Relaxed structures from a DFT study of these cases, among others:
- dicarbonyl(cyclopentadienyl)(ethyl)ruthenium adsorbed on a full inhibitor layer of acetylacetone (enol) (bound by Hacac + NH2* → C5H7O2* + NH3; 3.4 per nm²) on amorphous Si3N4 with 4.3 NH2 and 4.3 NH per nm²
- the reaction [C5H7O2]* + RuCpEt(CO)2 → [C5H7O2]Ru(C5H5)Et(CO)* + CO (RuCpEt(CO)2 = dicarbonyl(cyclopentadienyl)(ethyl)ruthenium) at a full inhibitor layer of acetylacetone (enol) (bound by Hacac + NH2* → C5H7O2* + NH3; 3.4 per nm²) on amorphous Si3N4 with 4.3 NH2 and 4.3 NH per nm²
- the reaction RuCpEt(CO)2 → RuC9H10O2* (in which the surface's Si-N bond parts; RuCpEt(CO)2 = dicarbonyl(cyclopentadienyl)(ethyl)ruthenium) at a full inhibitor layer of acetylacetone (enol) (bound by Hacac + NH2* → C5H7O2* + NH3; 3.4 per nm²) on amorphous Si3N4 with 4.3 NH2 and 4.3 NH per nm²
- the reaction N-H* + RuCpEt(CO)2 → N-RuEt(CO)2* + CpH (RuCpEt(CO)2 = dicarbonyl(cyclopentadienyl)(ethyl)ruthenium) at a full inhibitor layer of acetylacetone (enol) (bound by Hacac + NH2* → C5H7O2* + NH3; 3.4 per nm²) on amorphous Si3N4 with 4.3 NH2 and 4.3 NH per nm²
- the reaction RuCpEt(CO)2 → Ru(C5H5)Et(CO)* + CO (RuCpEt(CO)2 = dicarbonyl(cyclopentadienyl)(ethyl)ruthenium) at a full inhibitor layer of acetylacetone (enol) (bound by Hacac + NH2* → C5H7O2* + NH3; 3.4 per nm²) on amorphous Si3N4 with 4.3 NH2 and 4.3 NH per nm²
- dicarbonyl(cyclopentadienyl)(ethyl)ruthenium adsorbed on a full inhibitor layer of acetylacetone (enol) (bound by Hacac + NH2* → C5H7O2* + NH3; 3.4 per nm²), less one molecule per cell, on amorphous Si3N4 with 4.3 NH2 and 4.3 NH per nm²
- the reaction RuCpEt(CO)2 → RuC9H10O2* (in which the surface's Si-N bond parts; RuCpEt(CO)2 = dicarbonyl(cyclopentadienyl)(ethyl)ruthenium) at a full inhibitor layer of acetylacetone (enol) (bound by Hacac + NH2* → C5H7O2* + NH3; 3.4 per nm²), less one molecule per cell, on amorphous Si3N4 with 4.3 NH2 and 4.3 NH per nm²
- the reaction [C5H7O2]* + RuCpEt(CO)2 → [C5H7O2]Ru(C5H5)Et(CO)* + CO (RuCpEt(CO)2 = dicarbonyl(cyclopentadienyl)(ethyl)ruthenium) at a full inhibitor layer of acetylacetone (enol) (bound by Hacac + NH2* → C5H7O2* + NH3; 3.4 per nm²), less one molecule per cell, on amorphous Si3N4 with 4.3 NH2 and 4.3 NH per nm²

They can include metastable forms and reference structures, such as a clean host or a free molecule. Learned potentials proposed many of the starting structures, and made any amorphous part.

A slab (C23H53N43O7RuSi31), relaxed in r2SCAN+rVV10 with the first 39 atoms held:
158
Lattice="10.7284 0 0 0.5929 10.8538 0 0 0 30" pbc="T T F"
H 2.188 4.547 6
H 5.754 2.33 6.18
H 10.494 4.261 6.169
H 3.997 7.335 6.398
H 6.981 8.052 6.418
H 3.483 2.948 6.589
H 6.258 10.457 6.727
H 5.228 4.859 6.786
Si 1.007 4.577 6.898
H 1.956 8.568 7.009
H 10.335 1.802 7.178
N 3.734 6.919 7.282
Si 5.192 1.868 7.478
N 3.711 2.662 7.536
N 8.811 6.255 7.483
H 2.967 10.382 7.474
N 5.474 0.144 7.553
H 8.732 0.884 7.606
H 11.187 8.916 7.608
N 0.959 6.191 7.706
Si 7.428 7.49 7.714
N 8.138 0.096 7.828
Si 4.791 5.75 7.882
Si 2.231 7.385 7.867
N 10.335 8.554 8.019
N 1.193 3.546 8.275
Si 10.277 6.88 8.401
N 3.258 10.443 8.433
Si 10.619 2.415 8.501
N 6.178 6.616 8.522
Si 6.697 0.455 8.707
N 6.376 2.136 8.839
Si 2.889 3.427 8.774
Si 9.291 9.658 8.783
Si 8.696 4.95 8.914
N 7.897 8.588 8.904
N 9.094 3.269 8.985
N 3.942 4.813 9.137
N 2.371 7.853 9.543
N 0.549 1.139 9.55
Si 2.268 0.796 9.613
Si 3.491 9.26 9.63
Si 7.499 3.025 9.843
N 9.781 5.977 9.792
N 7.274 4.739 9.893
N 3.07 2.27 10.007
N 4.986 8.625 10.004
Si 6.643 8.922 10.039
Si 6.425 6.197 10.217
N 7.106 10.534 10.337
N 9.65 10.542 10.299
Si 3.935 5.089 10.829
N 3.434 10.561 10.801
Si 10.534 0.265 10.879
Si 1.969 7.074 11.104
N 7.037 7.588 11.102
N 5.015 6.285 11.25
N 2.313 5.344 11.311
N 7.794 2.453 11.458
Si 10.015 5.765 11.452
Si 8.435 10.359 11.5
Si 3.664 2.448 11.628
N 4.644 3.789 11.608
Si 4.721 7.948 11.625
N 0.978 9.683 11.59
N 0.386 7.054 11.746
N 10.5 4.121 11.795
N 3.046 7.997 12.137
N 4.741 1.267 12.241
N 10.498 1.358 12.248
Si 9.429 2.767 12.292
Si 1.417 4.238 12.329
N 8.982 8.874 12.312
Si 4.386 10.705 12.254
Si 10.65 8.58 12.407
H 5.131 3.982 12.482
N 8.702 6.031 12.541
Si 7.95 7.538 12.52
Si 6.466 1.756 12.556
N 2.212 2.714 12.596
N 5.267 9.281 12.594
Si 2.146 9.365 12.833
N 7.398 0.374 12.899
Si 1.269 1.376 13.187
N 2.94 10.838 13.298
H 8.916 5.636 13.455
H 5.786 9.29 13.467
H 7.778 10.646 13.705
N 6.214 2.869 13.834
H 3.59 6.244 13.796
N 9.075 3.089 13.941
O 1.192 4.898 13.853
N 0.868 8.804 13.859
O 7.17 7.83 13.958
H 6.241 5.36 14.132
H 7.089 3.241 14.2
H 9.639 3.802 14.395
H 3.795 4.59 14.371
H 9.046 2.262 14.522
H 5.615 2.524 14.573
C 3.371 5.565 14.627
H 0.984 8.092 14.569
O 0.756 1.592 14.765
C 1.899 5.484 14.806
C 6.576 7.265 15.009
H 3.481 1.602 15.102
C 6.602 5.787 15.07
O 6.35 10.232 15.148
H 7.634 5.453 15.208
H 10.325 10.693 15.182
O 9.746 5.603 15.32
H 3.843 5.955 15.525
H 2.74 3.12 15.626
C 1.503 1.416 15.864
C 2.846 2.061 15.867
H 6.001 5.412 15.896
C 1.279 6.022 15.894
C 6.011 8.031 15.984
C 10.577 6.101 16.089
C 5.982 9.477 16.056
C 9.417 0.052 16.205
H 8.988 1.058 16.225
H 9.248 10.194 16.52
H 1.912 6.478 16.645
H 3.328 1.956 16.837
H 5.569 7.499 16.817
C 1.07 0.713 16.941
C 11.17 10.845 17.148
C 10.121 6.861 17.301
H 9.038 6.977 17.293
H 4.334 10.031 17.288
C 5.429 10.061 17.331
H 5.16 0.242 17.428
H 10.601 7.842 17.359
H 1.761 0.633 17.771
H 10.424 6.329 18.207
H 5.72 9.482 18.208
O 11.031 10.139 18.176
O 3.161 7.598 18.309
C 2.536 8.427 18.853
H 10.169 8.378 19.543
H 3.436 0.936 19.567
Ru 1.695 9.752 19.764
H 0.999 1.962 20.023
H 1.048 6.483 20.071
C 2.693 0.545 20.245
C 10.873 8.442 20.377
C 1.421 1.096 20.513
C 0.552 7.06 20.857
C 3.403 10.213 21.041
H 4.263 9.563 21.086
H 10.418 6.475 21.203
H 10.354 8.971 21.184
C 0.767 0.32 21.507
H 1.257 7.115 21.691
C 2.224 10.081 21.841
H 10.522 0.517 21.928
H 2.047 9.332 22.596
